Relaxed structures: amorphous Y86Nb14 oxide

A learned potential made each cell by melting and quenching, and DFT then relaxed it at 0 K.

A cell of the glass, with its volume free (Nb5O62Y33), relaxed in r2SCAN+rVV10:
100
Lattice="11.2201 0 0 0 11.2201 0 0 0 11.2201" pbc="T T T"
O 9.527 5.582 0.139
O 0.846 7.488 0.056
O 3.001 10.018 0.259
O 10.364 2.344 0.379
O 5.213 1.867 0.459
O 6.768 4.757 0.474
O 2.384 1.601 0.583
O 10.834 10.526 0.693
O 8.357 8.111 0.814
O 7.78 1.952 1.02
Y 4.738 8.913 1.001
Y 0.976 3.213 1.157
Y 8.788 3.938 1.326
O 3.929 4.307 1.339
Y 10.564 8.361 1.295
O 8.047 10.666 1.335
Nb 6.454 0.639 1.42
O 3.801 7.041 1.524
Y 1.673 11 1.841
Y 9.662 0.821 1.965
Y 3.944 2.364 2.324
Y 5.572 5.278 2.434
O 5.865 10.074 2.452
O 0.417 1.366 2.659
O 10.552 4.111 2.658
O 0.963 8.973 2.798
Y 7.77 8.927 2.925
O 3.354 0.334 3.073
O 5.996 1.333 3.134
O 6.25 7.303 3.149
O 7.704 4.558 3.226
O 2.199 3.415 3.295
Y 2.56 7.471 3.303
O 9.646 7.57 3.267
O 9.463 10.439 3.804
O 8.835 1.846 3.862
O 5.044 3.654 3.859
Y 9.546 5.504 4.189
Y 0.362 2.858 4.258
O 4.064 6.187 4.339
O 3.882 8.843 4.443
Y 4.929 10.873 4.373
Y 10.892 8.802 4.676
Y 7.011 3.071 4.777
Nb 5.493 7.549 4.931
O 6.532 9.123 4.999
Y 3.26 4.214 5.062
O 0.283 4.845 5.086
O 1.518 7.599 5.214
Nb 9.316 0.574 5.269
O 10.981 1.241 5.679
O 6.387 6.191 5.872
O 5.761 0.963 6.04
O 8.614 4.499 5.995
O 9.909 7.346 6.175
O 3.366 0.016 6.266
O 2.433 2.491 6.303
O 8.268 1.786 6.387
Y 2.747 9.07 6.422
O 0.629 9.885 6.354
O 8.909 10.413 6.5
O 4.925 3.451 6.581
Y 0.684 6.203 6.689
O 4.518 7.775 6.903
Nb 4.266 1.671 7.059
Y 1.258 0.598 7.241
O 2.632 5.168 7.161
Y 8.154 6.316 7.273
Y 4.776 5.441 7.667
Y 9.298 3.293 7.836
Y 7.34 0.379 7.875
Y 10.255 9.12 7.958
O 10.99 4.79 8.156
O 11.217 2.071 8.407
O 0.764 7.674 8.394
Y 1.713 3.556 8.499
O 6.321 6.837 8.492
O 2.865 1.566 8.604
O 3.596 9.701 8.591
O 6.407 9.708 8.582
O 5.406 1.454 8.662
Nb 5.099 8.378 8.766
O 7.824 4.674 8.852
O 0.602 10.521 9.025
O 9.129 7.456 9.089
O 8.219 1.916 9.219
O 9.004 10.515 9.21
O 4.552 4.353 9.5
O 3.643 7.31 9.616
Y 10.994 6.109 9.926
Y 1.906 8.866 9.879
Y 10.397 0.765 10.002
Y 6.424 3.156 10.087
Y 3.858 0.618 10.348
O 1.455 4.542 10.522
Y 7.623 6.402 10.509
O 5.967 8.072 10.644
Y 7.655 9.591 10.59
Y 3.377 5.573 10.993
O 5.772 10.726 11.127

A cell of the glass, with its volume free (Nb6O63Y32), relaxed in r2SCAN+rVV10:
101
Lattice="11.2406 0 0 0 11.2406 0 0 0 11.2406" pbc="T T T"
O 7.249 2.388 0.194
O 4.939 11.198 0.229
Nb 0.413 6.189 0.259
O 5.205 8.607 0.255
O 1.861 1.328 0.442
Y 9.245 3.602 0.362
O 3.859 3.839 0.455
O 8.235 8.216 0.526
O 2.648 9.7 0.797
Y 5.049 2.044 0.978
O 9.766 1.607 1.056
O 0.98 4.509 1.066
Nb 9.035 9.781 1.212
O 2.269 6.829 1.292
Y 6.514 7.169 1.477
O 7.558 10.827 1.484
O 10.77 7.095 1.855
O 10.882 10.38 1.853
Y 3.1 5.004 2.136
Y 1.185 8.681 2.092
Y 4.38 9.835 2.156
Y 8.029 1.562 2.502
O 8.789 3.697 2.573
O 5.135 5.798 2.634
O 3.889 0.614 2.736
Y 1.766 1.436 2.762
O 6.039 2.598 2.822
O 8.105 6.362 2.821
O 8.924 9.133 3.135
O 5.886 8.547 3.198
O 3.22 3.076 3.293
Y 6.89 4.56 3.554
Nb 9.661 7.139 3.573
O 3.007 8.548 3.606
O 9.395 1.187 4.093
O 0.877 3.105 4.086
O 0.05 8.428 4.08
Y 10.463 10.54 4.31
O 1.142 0.223 4.408
O 2.643 5.675 4.367
Y 4.815 1.532 4.471
O 10.48 5.761 4.534
Y 4.715 7.129 4.481
O 6.634 0.276 4.629
Y 10.032 3.42 4.653
Y 7.276 9.366 4.787
Nb 2.348 3.913 5.009
O 7.712 3.179 5.092
O 8.763 7.656 5.221
Y 1.659 7.737 5.342
O 6.237 5.763 5.405
O 3.974 3.225 5.755
Y 8.142 1.162 6.027
O 5.671 8.737 6.138
O 8.9 10.351 6.16
O 3.67 0.522 6.31
O 10.677 1.782 6.367
O 3.573 7.262 6.537
O 1.634 9.561 6.609
O 1.51 4.09 6.66
O 9.527 4.381 6.726
Y 1.261 0.517 6.796
Y 9.775 6.568 6.786
Y 7.208 4.294 6.929
Y 3.84 9.699 7.066
O 0.739 6.915 7.204
O 6.489 2.096 7.519
Y 5.767 6.999 7.586
Y 4.176 2.32 7.808
O 5.37 4.773 7.888
O 7.817 6.239 7.895
Y 2.582 5.706 7.965
Y 10.26 2.924 8.117
O 8.777 1.26 8.305
O 9.741 8.138 8.474
Y 9.013 10.242 8.494
Y 0.634 8.727 8.6
O 11.2 10.844 8.589
O 2.348 1.29 8.72
O 4.884 10.543 8.903
O 3.193 3.9 8.961
O 2.711 9.257 9.141
O 6.894 8.636 9.162
O 8.209 3.572 9.277
O 4.258 6.673 9.318
Nb 7.209 1.966 9.44
O 5.298 2.306 9.81
O 7.34 0.023 9.907
Y 8.39 6.943 9.897
Y 5.137 4.724 10.027
O 1.535 5.735 9.957
O 10.999 2.755 10.147
Nb 6.013 9.954 10.226
Y 3.022 11.139 10.292
Y 1.876 3.338 10.53
Y 3.093 7.817 10.747
O 9.635 10.212 10.698
O 9.982 5.624 10.783
O 0.706 8.029 10.83
Y 11.035 0.644 10.958
O 6.793 5.826 10.994

A cell of the glass, with its volume free (Nb5O62Y33), relaxed in r2SCAN+rVV10:
100
Lattice="11.2421 0 0 0 11.2421 0 0 0 11.2421" pbc="T T T"
Y 6.203 8.213 0.141
Y 9.141 9.523 0.195
O 0.131 10.304 0.213
Y 11.076 6.409 0.566
O 7.034 10.265 0.815
O 3.387 4.358 0.864
O 10.593 2.084 1.077
Y 1.265 3.47 1.068
O 9.773 4.733 1.115
Y 2.148 9.376 1.199
Y 5.213 3.117 1.29
O 8.049 7.587 1.34
O 7.035 4.366 1.365
O 4.395 9.703 1.647
O 7.26 1.753 1.677
O 5.138 7.061 1.768
O 1.283 5.612 2.032
Y 8.796 3.18 2.42
O 10.99 7.88 2.437
O 4.584 1.437 2.511
Y 11.112 0.64 2.603
Y 3.544 5.741 2.62
Y 6.272 0.063 2.737
O 1.741 10.857 2.744
Y 6.787 5.968 2.785
O 2.687 7.931 2.828
O 9.198 10.673 2.798
O 1.431 2.517 3.143
O 5.119 4.379 3.201
Y 8.891 8.525 3.221
Nb 4.456 8.807 3.329
O 6.44 9.139 3.516
Nb 0.843 6.757 3.627
Y 2.997 1.038 3.841
O 10.003 1.98 4.021
O 7.811 4.284 4.175
O 2.215 5.487 4.328
O 10.668 5.684 4.264
O 7.865 6.999 4.354
O 4.696 7.264 4.502
O 4.277 10.325 4.506
O 6.851 1.148 4.776
Y 0.368 3.651 4.861
Y 8.873 0.229 4.983
Y 5.914 3.433 4.978
O 1.314 7.785 5.145
O 9.227 9.218 5.277
O 4.209 2.043 5.504
Y 8.904 5.635 5.722
Y 6.516 8.203 5.679
O 0.141 10.946 5.8
O 1.415 2.055 6.209
O 4.638 4.894 6.166
Y 2.979 6.536 6.176
O 9.971 3.852 6.449
Y 11.02 8.753 6.351
Y 5.424 0.414 6.519
O 6.972 10.15 6.52
O 1.433 4.701 6.564
Y 3.172 3.474 6.915
O 9.465 0.928 7.061
O 7.382 6.714 7.06
Nb 0.242 0.969 7.173
O 10.38 6.731 7.183
O 4.693 7.857 7.205
O 6.619 3.644 7.498
O 2.005 8.354 7.911
Y 8.779 2.869 8.017
O 4.306 10.523 8.128
Y 0.071 4.87 8.241
Y 5.597 5.949 8.213
O 10.154 9.36 8.238
Y 8.284 10.551 8.229
O 4.177 2.068 8.267
O 3.234 5.543 8.302
O 6.817 1.067 8.385
O 1.103 0.105 8.618
O 10.96 2.447 8.598
Nb 3.705 8.82 8.602
Y 8.792 7.301 8.729
O 9.25 4.953 8.982
Nb 5.804 2.796 9.059
Y 0.65 9.048 9.636
O 7.687 9.098 9.724
Y 3.311 0.695 9.816
O 5.177 4.358 9.853
O 7.011 6.522 9.928
O 4.489 7.625 9.876
O 7.586 2.931 10.028
O 9.141 0.202 10.163
O 2.843 9.822 10.201
Y 11.13 1.131 10.44
O 0.938 4.911 10.4
Y 2.98 5.816 10.412
O 10.156 7.799 10.433
O 5.184 1.639 10.667
Y 8.109 4.927 10.867
Y 7.255 0.865 10.958
O 1.921 1.788 11.005
O 1.665 7.57 11.065

A cell of the glass, with its volume free (Nb5O62Y33), relaxed in r2SCAN+rVV10:
100
Lattice="11.2858 0 0 0 11.2858 0 0 0 11.2858" pbc="T T T"
Y 1.864 2.696 0.103
Y 1.573 10.618 0.194
O 9.322 2.221 0.29
O 3.418 1.016 0.487
O 6.384 0.559 0.725
O 3.287 4.644 0.711
O 6.196 3.357 0.826
O 9.754 5.94 0.758
O 0.513 8.732 0.793
O 5.714 9.225 0.779
O 8.411 8.815 1.064
O 3.238 9.438 1.114
O 6.572 6.445 1.269
O 0.325 0.391 1.545
O 1.149 6.176 1.712
Y 7.622 2.108 1.783
O 0.805 3.431 1.92
Y 5.311 4.883 1.963
Y 10.168 9.902 1.991
Y 4.755 11.048 1.993
Nb 2.317 4.725 2.499
O 8.957 0.471 2.586
Y 1.881 8.106 2.634
Y 10.658 1.869 2.736
Y 7.116 7.99 2.721
Y 10.461 5.472 2.773
O 3.507 3.366 3.009
O 9.138 3.592 3.036
O 3.457 6.135 3.18
O 6.139 1.213 3.261
O 5.873 9.74 3.439
O 0.516 9.563 3.485
O 8.61 6.54 3.614
O 8.697 9.3 3.769
O 5.954 4.405 4.055
O 1.128 4.638 4.133
O 0.23 7.047 4.1
Y 7.534 11.089 4.194
O 3.296 9.236 4.312
O 3.094 1.022 4.558
Y 4.939 2.364 4.612
Y 8.045 4.744 4.722
O 5.834 7.45 4.683
O 0.068 1.189 4.886
Y 1.603 10.672 4.964
Y 9.744 8.01 5.116
Nb 4.98 9.088 5.139
Y 1.767 2.739 5.207
O 8.575 1.359 5.422
Y 4.466 5.746 5.422
O 10.012 5.493 5.582
O 3.624 3.785 5.686
Nb 0.76 5.999 5.696
O 2.514 6.702 5.9
O 5.987 10.575 5.869
O 10.444 10.01 6.137
Nb 9.954 0.525 6.337
O 5.955 2.339 6.742
O 0.831 4.413 6.767
O 7.437 5.205 6.788
O 4.707 8.367 6.921
O 0.116 7.29 6.968
O 8.497 7.728 6.991
O 2.013 9.987 6.987
O 2.106 2.017 7.209
O 10.861 1.327 7.739
Y 4.013 3.132 7.731
O 4.617 5.636 7.675
Y 9.517 5.832 7.747
Y 2.532 7.999 7.747
O 8.626 11.151 7.716
Y 6.279 0.348 7.786
Y 6.449 7.09 7.977
Y 7.18 3.608 8.298
Y 2.382 0.263 8.428
Y 0.635 3.201 8.51
Y 9.481 9.081 8.461
O 4.362 1.108 8.642
O 9.52 3.551 8.657
O 7.276 1.528 9.422
O 5.361 3.738 9.443
O 7.792 5.532 9.439
O 7.554 8.541 9.429
O 2.656 3.533 9.472
O 2.115 6.741 9.502
O 10.081 7.191 9.509
Y 9.547 1.142 9.591
O 2.771 9.653 9.711
O 5.493 10.291 9.675
Y 3.822 5.405 9.881
O 4.899 7.44 9.908
O 0.988 1.148 9.997
O 9.584 10.44 10.299
O 0.27 4.316 10.445
Y 5.259 1.892 10.644
Nb 4.447 9.091 10.644
Y 9.465 4.187 10.798
Y 0.433 6.723 10.911
Y 8.092 7.05 11.025
Y 7.429 10.235 10.959

A cell of the glass, with its volume free (Nb6O63Y32), relaxed in r2SCAN+rVV10:
101
Lattice="11.3125 0 0 0 11.3125 0 0 0 11.3125" pbc="T T T"
Y 6.195 4.125 0.263
O 8.576 4.221 0.322
O 8.458 10.758 0.312
Y 3.19 5.691 0.418
Nb 8.865 6.214 0.353
O 6.94 6.256 0.605
Y 1.458 0.066 0.702
O 8.935 8.194 0.691
Y 3.937 9.234 0.722
Y 9.161 1.644 0.764
Y 0.395 8.03 0.757
O 6.102 9.429 1.169
Y 6.129 0.322 1.627
O 7.097 2.323 1.603
O 4.467 4.278 1.555
Y 0.185 4.646 1.648
O 3.876 0.202 1.701
O 4.134 7.277 1.752
O 1.903 9.343 1.837
O 1.48 6.42 1.956
Nb 9.007 9.785 2.023
O 10.49 11.014 1.981
O 10.161 2.927 2.13
O 9.491 5.799 2.272
Y 6.252 7.365 2.345
O 1.572 0.734 2.842
O 10.484 8.61 2.82
O 7.937 11.067 2.916
Y 8.386 3.897 3.216
Y 2.773 7.159 3.467
O 7.906 8.343 3.512
Nb 3.477 0.801 3.569
O 0.92 3.964 3.572
Y 4.836 4.122 3.639
O 6.583 5.572 3.612
Y 0.699 10.024 3.631
O 5.374 0.566 3.741
Y 11.282 2.001 3.789
O 3.359 2.507 4.221
O 5.096 8.443 4.221
Y 9.615 6.898 4.306
O 9.196 2.164 4.522
O 3.426 5.463 4.559
O 6.579 3.147 4.673
Y 7.32 1.067 4.777
O 1.816 8.555 4.912
O 9.134 4.895 5.012
O 2.838 11.032 4.982
O 11.081 11.309 5.069
Nb 6.726 8.514 5.288
Y 1.746 4.398 5.519
O 0.525 6.289 5.469
O 7.505 10.136 5.57
O 0.669 2.511 5.925
O 10.221 8.418 5.93
Y 7.073 4.895 5.993
O 7.833 7.122 6.048
Y 3.659 9.23 6.094
Y 9.606 10.552 6.544
Nb 0.709 7.856 6.558
Y 1.352 0.504 6.698
Y 9.829 2.628 6.667
O 8.172 0.989 6.788
O 5.56 8.468 6.791
O 5.35 5.268 7.271
O 0.757 9.726 7.321
O 2.558 7.732 7.428
O 8.051 3.622 7.454
O 10.671 0.796 7.765
O 3.525 10.472 7.848
O 4.847 1.647 7.863
O 2.229 4.323 8.142
Y 8.898 7.602 8.075
O 11.18 7.231 8.174
Y 6.978 1.473 8.562
Y 4.407 3.814 8.578
Y 5.044 7.057 8.609
O 8.928 9.736 8.583
O 1.936 0.863 8.719
O 10.814 3.854 8.709
O 7.009 7.725 9.024
Nb 3.912 0.6 9.219
Y 2.077 9.207 9.191
Y 8.771 3.925 9.444
Y 0.793 5.679 9.376
Y 1.215 2.684 9.592
O 6.457 3.297 9.639
O 8.896 6.098 9.724
Y 10.21 11.174 9.694
O 5.765 0.078 9.949
O 8.77 1.656 9.887
O 3.51 2.228 10.117
O 4.617 5.373 10.129
O 4.66 8.61 10.104
Y 6.85 9.388 10.328
O 1.979 7.352 10.513
O 0.395 9.813 10.648
O 3.021 10.692 10.597
O 0.013 1.399 11.036
O 1.494 4.325 11.123
O 10.832 6.161 11.309

A cell of the glass, with its volume free (Nb5O62Y33), relaxed in r2SCAN+rVV10:
100
Lattice="11.198 0 0 0 11.198 0 0 0 11.198" pbc="T T T"
O 5.42 2.402 0.25
O 0.166 4.427 0.401
O 2.995 4.637 0.424
O 11.015 1.482 0.762
Y 1.65 2.81 0.765
Y 4.511 6.652 0.782
O 6.408 10.363 0.933
Y 6.864 3.934 1.112
O 11.017 7.131 1.187
O 2.645 7.729 1.236
Y 4.405 0.419 1.325
O 7.958 1.996 1.392
Y 10.168 10.673 1.448
Y 9.846 3.202 1.529
O 8.497 8.707 1.54
O 8.757 5.282 1.589
Y 1.497 5.786 1.85
O 2.751 1.672 2.288
O 6.068 7.186 2.271
O 0.802 10.305 2.626
Y 9.465 6.984 2.756
O 4.277 9.954 2.84
Y 6.548 9.282 2.868
O 0.593 3.908 2.994
O 3.615 5.345 2.978
Y 2.347 8.89 3.141
O 5.39 1.15 3.151
O 6.233 3.78 3.208
O 8.55 10.857 3.271
Y 4.135 2.989 3.536
O 9.417 2.845 3.68
O 1.318 7.048 3.697
Y 7.437 1.702 3.809
Y 5.625 5.837 3.857
Y 1.436 0.685 3.993
O 8.375 8.289 4.365
O 9.838 5.566 4.5
Nb 10.723 3.863 4.646
O 4.567 7.472 4.92
O 3.173 1.687 5.03
Y 2.72 6.131 4.99
O 6.484 10.082 4.954
Nb 8.945 10.091 5.007
Y 4.521 11.1 4.974
O 2.401 10.156 5.086
O 0.514 2.208 5.24
O 10.775 10.507 5.292
O 4.003 4.313 5.493
O 8.557 0.746 5.682
O 6.096 1.802 5.742
O 6.738 5.74 5.682
O 1.046 4.765 5.844
Y 6.426 8.084 6.143
O 9.661 3.501 6.383
Y 8.717 5.632 6.43
Y 2.332 3.026 6.588
Y 10.472 1.225 6.743
Y 5.719 3.69 6.76
O 8.227 9.658 6.764
O 10.8 7.835 6.858
Y 1.191 9.485 6.895
O 2.39 7.289 7
Y 6.935 0.255 7.206
O 4.859 10.643 7.299
O 1.481 1.128 7.561
O 7.936 7.251 7.605
Y 0.492 6.035 7.697
O 5.186 7.608 7.906
O 4.154 2.626 7.973
O 7.465 4.448 7.964
O 10.726 10.514 8.081
Nb 3.571 6.446 8.269
O 2.367 4.951 8.392
O 4.948 5.134 8.402
Y 9.474 8.698 8.39
Y 3.399 0.684 8.578
O 9.903 5.074 8.586
O 7.519 1.859 8.691
O 10.266 2.11 8.803
Nb 8.87 3.382 8.81
O 2.365 9.818 8.948
Y 6.716 6.365 9.201
Y 4.799 9.332 9.278
O 6.981 10.009 9.274
O 0.096 7.26 9.49
Y 0.419 0.559 9.733
O 3.399 7.298 9.892
Y 4.18 3.663 10.059
O 2.378 1.837 10.239
O 8.479 7.569 10.21
O 4.693 0.064 10.294
O 8.596 3.796 10.59
Y 7.008 0.917 10.709
O 5.907 8.019 10.709
Y 1.424 8.41 10.687
Y 10.01 5.93 10.812
O 5.758 5.169 10.901
O 8.786 10.623 10.852
O 0.226 10.064 11.007
Nb 7.601 9.107 11.066
